Relaxed crystal structures

CrFeNi2 (P4/mmm), relaxed in r2SCAN:
{"group": "P4/mmm", "cell": {"a": 2.508, "c": 7.24}, "sites": [["Cr", "1a", 0, 0, 0], ["Fe", "1b", 0, 0, 0.5], ["Ni", "2h", 0.5, 0.5, 0.2559]]}

CrFeNi2 (C2/m), relaxed in r2SCAN:
{"group": "C2/m", "cell": {"a": 8.336, "b": 5.43, "c": 40.643, "beta": 90.08}, "sites": [["Cr", "2a", 0, 0, 0], ["Cr", "2b", 0, 0.5, 0], ["Cr", "4e", 0.25, 0.25, 0], ["Cr", "4i", 0.2503, 0, 0.052], ["Cr", "4i", 0.7502, 0, 0.052], ["Cr", "8j", 0.5002, 0.25, 0.0518], ["Cr", "4i", 0.5006, 0, 0.1027], ["Cr", "4i", 1.0002, 0, 0.1026], ["Cr", "8j", 0.7501, 0.25, 0.1048], ["Fe", "4i", 0.2387, 0, 0.1576], ["Fe", "4i", 0.7394, 0, 0.1582], ["Ni", "8j", 0.4908, 0.2504, 0.1542], ["Fe", "4i", 0.9147, 0, 0.2048], ["Fe", "4i", 0.4148, 0, 0.2041], ["Ni", "8j", 0.1623, 0.2487, 0.2067], ["Fe", "4i", 0.5973, 0, 0.2555], ["Ni", "4i", 0.0944, 0, 0.2555], ["Ni", "8j", 0.3468, 0.2478, 0.2549], ["Fe", "4i", 0.2759, 0, 0.3039], ["Ni", "4i", 0.7777, 0, 0.3041], ["Ni", "8j", 0.0261, 0.2506, 0.3042], ["Fe", "4i", 0.9586, 0, 0.3529], ["Ni", "4i", 0.4566, 0, 0.3532], ["Ni", "8j", 0.2078, 0.2521, 0.3529], ["Fe", "4i", 0.6367, 0, 0.4019], ["Ni", "4i", 0.1395, 0, 0.4014], ["Ni", "8j", 0.3879, 0.2537, 0.4019], ["Fe", "4i", 0.3191, 0, 0.4506], ["Ni", "4i", 0.8182, 0, 0.4511], ["Ni", "8j", 0.0684, 0.2469, 0.4507], ["Fe", "2c", 0, 0, 0.5], ["Fe", "2d", 0, 0.5, 0.5], ["Ni", "4f", 0.25, 0.25, 0.5]]}

CrFeNi2 (P-1), relaxed in r2SCAN:
{"group": "P-1", "cell": {"a": 4.246, "b": 5.045, "c": 43.281, "alpha": 90.65, "beta": 86.91, "gamma": 90.01}, "sites": [["Cr", "2i", 0.2424, 0.168, 0.0139], ["Cr", "2i", 0.2423, 0.6679, 0.014], ["Cr", "2i", 0.7268, 0.5036, 0.0423], ["Cr", "2i", 0.7269, 0.0042, 0.0422], ["Cr", "2i", 0.2118, 0.8389, 0.0698], ["Cr", "2i", 0.2118, 0.3379, 0.0697], ["Cr", "2i", 0.6956, 0.1743, 0.0994], ["Cr", "2i", 0.696, 0.6754, 0.0985], ["Cr", "2i", 0.1816, 0.5025, 0.1239], ["Cr", "2i", 0.1823, 0.0015, 0.1245], ["Fe", "2i", 0.6619, -0.046, 0.1632], ["Fe", "2i", 0.6631, 0.4531, 0.1588], ["Ni", "2i", 0.155, 0.2277, 0.1743], ["Ni", "2i", 0.1571, 0.7221, 0.1748], ["Fe", "2i", 0.107, -0.0243, 0.2206], ["Fe", "2i", 0.1106, 0.475, 0.221], ["Ni", "2i", 0.618, 0.2253, 0.2129], ["Ni", "2i", 0.6177, 0.7177, 0.2134], ["Fe", "2i", 0.4467, -0.023, 0.264], ["Ni", "2i", 0.4414, 0.4766, 0.2639], ["Ni", "2i", 0.9341, 0.2281, 0.2658], ["Ni", "2i", 0.934, 0.7276, 0.2658], ["Fe", "2i", 0.7429, 0.4823, 0.3126], ["Ni", "2i", 0.7451, -0.0179, 0.3123], ["Ni", "2i", 0.2476, 0.2321, 0.3115], ["Ni", "2i", 0.2478, 0.7315, 0.3115], ["Fe", "2i", 0.0596, -0.0136, 0.3587], ["Ni", "2i", 0.0599, 0.4864, 0.3588], ["Ni", "2i", 0.5585, 0.2364, 0.359], ["Ni", "2i", 0.5585, 0.7367, 0.359], ["Fe", "2i", 0.3743, 0.491, 0.4057], ["Ni", "2i", 0.372, -0.009, 0.4059], ["Ni", "2i", 0.8734, 0.2407, 0.4058], ["Ni", "2i", 0.8734, 0.7413, 0.4058], ["Fe", "2i", 0.6804, -0.0045, 0.4526], ["Ni", "2i", 0.6858, 0.4955, 0.453], ["Ni", "2i", 0.1848, 0.2461, 0.4528], ["Ni", "2i", 0.1848, 0.7449, 0.4528], ["Fe", "1b", 0, 0, 0.5], ["Fe", "1g", 0, 0.5, 0.5], ["Ni", "2i", 0.5, 0.2518, 0.5]]}
